Relaxed crystal structures

Ba2CeF8 (I4/mmm), relaxed in r2SCAN:
{"group": "I4/mmm", "cell": {"a": 6.302, "c": 11.074}, "sites": [["Ba", "4d", 0, 0.5, 0.25], ["Ce", "2a", 0, 0, 0], ["F", "16m", 0.207, 0.207, 0.1208]]}

BaMgBeF6 (F-43m), relaxed in r2SCAN:
{"group": "F-43m", "cell": {"a": 7.64}, "sites": [["Ba", "4a", 0, 0, 0], ["Mg", "4c", 0.25, 0.25, 0.25], ["Be", "4d", 0.75, 0.75, 0.75], ["F", "24g", 0.514, 0.25, 0.25]]}

NaBaAlF6 (F-43m), relaxed in r2SCAN:
{"group": "F-43m", "cell": {"a": 8.045}, "sites": [["Ba", "4a", 0, 0, 0], ["Na", "4c", 0.25, 0.25, 0.25], ["Al", "4d", 0.75, 0.75, 0.75], ["F", "24g", 0.5253, 0.25, 0.25]]}

BaAl2NF5 (Immm), relaxed in r2SCAN:
{"group": "Immm", "cell": {"a": 5.405, "b": 5.077, "c": 8.732}, "sites": [["Ba", "2a", 0, 0, 0], ["Al", "4j", 0.5, 0, 0.199], ["N", "2b", 0, 0.5, 0.5], ["F", "2d", 0.5, 0, 0.5], ["F", "8k", 0.25, 0.25, 0.25]]}

SrAl2NF5 (Immm), relaxed in r2SCAN:
{"group": "Immm", "cell": {"a": 5.229, "b": 4.931, "c": 8.792}, "sites": [["Sr", "2a", 0, 0, 0], ["Al", "4j", 0.5, 0, 0.197], ["N", "2b", 0, 0.5, 0.5], ["F", "2d", 0.5, 0, 0.5], ["F", "8k", 0.25, 0.25, 0.25]]}
